Relaxed structures from a DFT study of ZrBr4 adsorbed on bare Cu(111)

They can include metastable forms and reference structures, such as a clean host or a free molecule. Learned potentials proposed many of the starting structures, and made any amorphous part.

A slab (4 Br, 64 Cu and 1 Zr atoms), relaxed in r2SCAN+rVV10 with the first 32 atoms held:
69
Lattice="10.07 0 0 -5.035 8.7209 0 0 0 27" pbc="T T F"
Cu 0 1.454 5
Cu 2.518 1.454 5
Cu 5.035 1.454 5
Cu 7.553 1.454 5
Cu -1.259 3.634 5
Cu 1.259 3.634 5
Cu 3.776 3.634 5
Cu 6.294 3.634 5
Cu -2.518 5.814 5
Cu 0 5.814 5
Cu 2.518 5.814 5
Cu 5.035 5.814 5
Cu -3.776 7.994 5
Cu -1.259 7.994 5
Cu 1.259 7.994 5
Cu 3.776 7.994 5
Cu 1.259 0.727 7.056
Cu 3.776 0.727 7.056
Cu 6.294 0.727 7.056
Cu 8.811 0.727 7.056
Cu 0 2.907 7.056
Cu 2.518 2.907 7.056
Cu 5.035 2.907 7.056
Cu 7.553 2.907 7.056
Cu -1.259 5.087 7.056
Cu 1.259 5.087 7.056
Cu 3.776 5.087 7.056
Cu 6.294 5.087 7.056
Cu -2.518 7.267 7.056
Cu 0 7.267 7.056
Cu 2.518 7.267 7.056
Cu 5.035 7.267 7.056
Cu 8.745 2.218 9.043
Cu 2.48 0.021 9.102
Cu 5.001 0.018 9.097
Cu 7.539 0.024 9.145
Cu 1.262 2.225 9.064
Cu 3.737 2.198 9.107
Cu 6.264 2.199 9.103
Cu -0.028 4.359 9.146
Cu 2.469 4.382 9.116
Cu 4.996 4.383 9.09
Cu 7.521 4.376 9.104
Cu -1.292 6.56 9.098
Cu 1.226 6.559 9.097
Cu 3.733 6.571 9.116
Cu 6.258 6.565 9.108
Cu 4.998 8.695 9.065
Cu -0.051 1.482 10.884
Cu 4.985 1.479 11.104
Cu 3.729 3.667 11.121
Cu 6.215 3.678 11.126
Cu -2.564 5.843 11.105
Cu -0.048 5.848 11.126
Cu 2.459 5.846 11.112
Cu 4.982 5.836 11.121
Cu -1.284 8.008 11.132
Cu 1.204 8.017 11.126
Cu 2.478 1.48 11.158
Cu 7.492 1.497 11.173
Cu -1.327 3.663 11.175
Cu -3.818 8.014 11.162
Cu 1.206 3.651 11.271
Cu 3.732 8.03 11.27
Zr -0.037 1.468 13.303
Br 2.251 0.135 13.606
Br 7.749 2.792 13.632
Br 3.713 7.96 13.847
Br 1.26 3.688 13.852

A slab (4 Br, 64 Cu and 1 Zr atoms), relaxed in r2SCAN+rVV10 with the first 32 atoms held:
69
Lattice="10.07 0 0 -5.035 8.7209 0 0 0 27" pbc="T T F"
Cu 0 1.454 5
Cu 2.518 1.454 5
Cu 5.035 1.454 5
Cu 7.553 1.454 5
Cu -1.259 3.634 5
Cu 1.259 3.634 5
Cu 3.776 3.634 5
Cu 6.294 3.634 5
Cu -2.518 5.814 5
Cu 0 5.814 5
Cu 2.518 5.814 5
Cu 5.035 5.814 5
Cu -3.776 7.994 5
Cu -1.259 7.994 5
Cu 1.259 7.994 5
Cu 3.776 7.994 5
Cu 1.259 0.727 7.056
Cu 3.776 0.727 7.056
Cu 6.294 0.727 7.056
Cu 8.811 0.727 7.056
Cu 0 2.907 7.056
Cu 2.518 2.907 7.056
Cu 5.035 2.907 7.056
Cu 7.553 2.907 7.056
Cu -1.259 5.087 7.056
Cu 1.259 5.087 7.056
Cu 3.776 5.087 7.056
Cu 6.294 5.087 7.056
Cu -2.518 7.267 7.056
Cu 0 7.267 7.056
Cu 2.518 7.267 7.056
Cu 5.035 7.267 7.056
Cu 7.487 4.399 9.043
Cu 2.485 0.02 9.098
Cu 5.002 0.019 9.097
Cu 7.51 0.031 9.116
Cu 10.035 0.025 9.107
Cu 1.221 2.202 9.102
Cu 3.743 2.199 9.098
Cu 6.281 2.204 9.144
Cu 8.774 2.155 9.065
Cu 0.003 4.406 9.064
Cu 2.479 4.379 9.107
Cu 5.005 4.38 9.103
Cu -1.287 6.54 9.146
Cu 1.21 6.562 9.116
Cu 3.737 6.563 9.09
Cu 6.262 6.556 9.104
Cu -1.309 3.663 10.884
Cu 2.493 1.468 11.132
Cu 4.981 1.478 11.126
Cu 3.727 3.66 11.104
Cu 2.471 5.849 11.121
Cu 4.957 5.859 11.126
Cu -3.823 8.024 11.104
Cu -1.306 8.03 11.126
Cu 1.202 8.028 11.111
Cu 3.723 8.018 11.121
Cu -0.042 1.474 11.161
Cu 1.22 3.66 11.159
Cu 6.234 3.678 11.172
Cu -2.585 5.843 11.176
Cu 7.509 1.491 11.271
Cu -0.052 5.833 11.27
Zr -1.292 3.656 13.303
Br 0.995 2.32 13.606
Br 6.499 4.991 13.63
Br 7.487 1.434 13.851
Br 0.011 5.872 13.85

A slab (4 Br, 64 Cu and 1 Zr atoms), relaxed in r2SCAN+rVV10 with the first 32 atoms held:
69
Lattice="10.07 0 0 -5.035 8.7209 0 0 0 27" pbc="T T F"
Cu 0 1.454 5
Cu 2.518 1.454 5
Cu 5.035 1.454 5
Cu 7.553 1.454 5
Cu -1.259 3.634 5
Cu 1.259 3.634 5
Cu 3.776 3.634 5
Cu 6.294 3.634 5
Cu -2.518 5.814 5
Cu 0 5.814 5
Cu 2.518 5.814 5
Cu 5.035 5.814 5
Cu -3.776 7.994 5
Cu -1.259 7.994 5
Cu 1.259 7.994 5
Cu 3.776 7.994 5
Cu 1.259 0.727 7.056
Cu 3.776 0.727 7.056
Cu 6.294 0.727 7.056
Cu 8.811 0.727 7.056
Cu 0 2.907 7.056
Cu 2.518 2.907 7.056
Cu 5.035 2.907 7.056
Cu 7.553 2.907 7.056
Cu -1.259 5.087 7.056
Cu 1.259 5.087 7.056
Cu 3.776 5.087 7.056
Cu 6.294 5.087 7.056
Cu -2.518 7.267 7.056
Cu 0 7.267 7.056
Cu 2.518 7.267 7.056
Cu 5.035 7.267 7.056
Cu -0.038 4.34 9.043
Cu 2.485 0.015 9.107
Cu 5.004 0.014 9.107
Cu 7.51 0.019 9.108
Cu 10.031 0.017 9.091
Cu 1.217 2.199 9.1
Cu 3.743 2.197 9.097
Cu 6.258 2.199 9.096
Cu 8.776 2.204 9.104
Cu 2.471 4.392 9.129
Cu 5.002 4.381 9.097
Cu 6.265 6.548 9.12
Cu -1.331 6.581 9.059
Cu 1.262 6.585 9.071
Cu 3.733 6.55 9.12
Cu -2.536 4.391 9.15
Cu -0.051 5.835 10.885
Cu -0.052 1.451 11.129
Cu 2.47 1.481 11.106
Cu 4.988 1.508 11.13
Cu 7.499 1.483 11.1
Cu 1.203 3.647 11.145
Cu 3.733 3.652 11.127
Cu 6.239 3.658 11.126
Cu 4.983 5.832 11.119
Cu -3.836 8.028 11.123
Cu 3.73 8.021 11.12
Cu -1.297 3.647 11.192
Cu -1.312 8.029 11.151
Cu 1.21 8.03 11.183
Cu -2.563 5.85 11.265
Cu 2.46 5.835 11.26
Zr -0.066 5.824 13.305
Br -0.231 3.186 13.629
Br 0.079 8.479 13.593
Br 2.489 5.706 13.87
Br -2.625 5.973 13.862

A slab (4 Br, 64 Cu and 1 Zr atoms), relaxed in rev-vdW-DF2 with the first 32 atoms held:
69
Lattice="10.204 0 0 -5.102 8.8369 0 0 0 27.3591" pbc="T T F"
Cu 0 1.473 5.066
Cu 2.551 1.473 5.066
Cu 5.102 1.473 5.066
Cu 7.653 1.473 5.066
Cu -1.276 3.682 5.066
Cu 1.276 3.682 5.066
Cu 3.826 3.682 5.066
Cu 6.378 3.682 5.066
Cu -2.551 5.891 5.066
Cu 0 5.891 5.066
Cu 2.551 5.891 5.066
Cu 5.102 5.891 5.066
Cu -3.826 8.1 5.066
Cu -1.276 8.1 5.066
Cu 1.276 8.1 5.066
Cu 3.826 8.1 5.066
Cu 1.276 0.737 7.15
Cu 3.826 0.737 7.15
Cu 6.378 0.737 7.15
Cu 8.928 0.737 7.15
Cu 0 2.946 7.15
Cu 2.551 2.946 7.15
Cu 5.102 2.946 7.15
Cu 7.653 2.946 7.15
Cu -1.276 5.155 7.15
Cu 1.276 5.155 7.15
Cu 3.826 5.155 7.15
Cu 6.378 5.155 7.15
Cu -2.551 7.364 7.15
Cu 0 7.364 7.15
Cu 2.552 7.364 7.15
Cu 5.102 7.364 7.15
Cu 2.515 0.021 9.22
Cu 5.071 0.018 9.215
Cu 3.79 2.226 9.227
Cu 6.349 2.227 9.223
Cu 8.863 2.247 9.161
Cu 1.283 2.255 9.181
Cu 2.504 4.44 9.236
Cu 5.063 4.441 9.207
Cu 7.623 4.434 9.222
Cu -1.307 6.645 9.215
Cu 1.244 6.646 9.216
Cu 3.784 6.658 9.236
Cu 6.344 6.651 9.227
Cu 5.066 8.808 9.18
Cu 7.641 0.023 9.263
Cu -0.026 4.417 9.262
Cu -0.047 1.5 11.021
Cu 2.513 1.496 11.308
Cu 5.056 1.496 11.256
Cu 7.599 1.516 11.323
Cu -1.339 3.708 11.32
Cu 3.782 3.714 11.269
Cu 6.303 3.725 11.268
Cu -2.594 5.919 11.257
Cu -0.044 5.923 11.275
Cu 2.497 5.922 11.26
Cu 5.052 5.913 11.269
Cu -3.866 8.121 11.307
Cu -1.297 8.112 11.272
Cu 1.226 8.123 11.275
Cu 1.224 3.696 11.415
Cu 3.788 8.138 11.415
Zr -0.031 1.488 13.467
Br 2.253 0.169 13.808
Br 7.893 2.8 13.83
Br 1.258 3.711 14.027
Br 3.791 8.095 14.025

A slab (4 Br, 64 Cu and 1 Zr atoms), relaxed in vdW-DF2 with the first 32 atoms held:
69
Lattice="10.6168 0 0 -5.3084 9.1944 0 0 0 28.4661" pbc="T T F"
Cu 0 1.533 5.271
Cu 2.655 1.533 5.271
Cu 5.308 1.533 5.271
Cu 7.963 1.533 5.271
Cu -1.327 3.831 5.271
Cu 1.327 3.831 5.271
Cu 3.981 3.831 5.271
Cu 6.636 3.831 5.271
Cu -2.655 6.13 5.271
Cu 0 6.13 5.271
Cu 2.655 6.13 5.271
Cu 5.308 6.13 5.271
Cu -3.981 8.428 5.271
Cu -1.327 8.428 5.271
Cu 1.327 8.428 5.271
Cu 3.981 8.428 5.271
Cu 1.327 0.766 7.439
Cu 3.981 0.766 7.439
Cu 6.636 0.766 7.439
Cu 9.289 0.766 7.439
Cu 0 3.065 7.439
Cu 2.655 3.065 7.439
Cu 5.308 3.065 7.439
Cu 7.963 3.065 7.439
Cu -1.327 5.363 7.439
Cu 1.327 5.363 7.439
Cu 3.981 5.363 7.439
Cu 6.636 5.363 7.439
Cu -2.655 7.662 7.439
Cu 0 7.662 7.439
Cu 2.655 7.662 7.439
Cu 5.308 7.662 7.439
Cu 2.626 0.016 9.573
Cu 5.284 0.018 9.579
Cu 7.955 0.009 9.617
Cu 10.576 0.001 9.591
Cu 1.306 2.333 9.591
Cu 3.95 2.31 9.588
Cu 6.612 2.311 9.585
Cu 9.267 2.312 9.563
Cu -0.012 4.599 9.617
Cu 2.614 4.601 9.604
Cu 5.279 4.614 9.57
Cu 7.94 4.612 9.586
Cu -1.355 6.908 9.579
Cu 1.303 6.91 9.576
Cu 3.958 6.929 9.604
Cu 6.61 6.917 9.587
Cu 2.635 1.527 11.727
Cu 5.282 1.546 11.734
Cu -0.033 1.552 11.691
Cu 7.926 1.575 11.732
Cu -1.383 3.841 11.732
Cu 3.979 3.843 11.714
Cu 6.601 3.851 11.744
Cu -2.679 6.145 11.733
Cu 2.62 6.15 11.684
Cu 5.297 6.125 11.714
Cu -0.043 6.168 11.716
Cu -3.986 8.447 11.727
Cu -1.352 8.443 11.741
Cu 1.272 8.446 11.716
Cu 1.306 3.854 11.836
Cu 3.951 8.434 11.836
Zr -0.041 1.558 14.389
Br 1.322 3.932 14.469
Br 3.903 8.38 14.469
Br 1.981 0.396 15.46
Br 8.561 2.716 15.478

The free adsorbate (4 Br and 1 Zr atoms), relaxed in rev-vdW-DF2:
5
pbc="F F F"
Zr 0 0 0
Br -1.641 -1.162 -1.444
Br 2.217 -0.005 -1.101
Br -0.733 2.335 0.369
Br 0.157 -1.169 2.176

The free adsorbate (4 Br and 1 Zr atoms), relaxed in vdW-DF2:
5
pbc="F F F"
Zr 0 0.001 0
Br -1.671 -1.183 -1.471
Br 2.258 -0.005 -1.121
Br -0.747 2.379 0.376
Br 0.16 -1.191 2.216
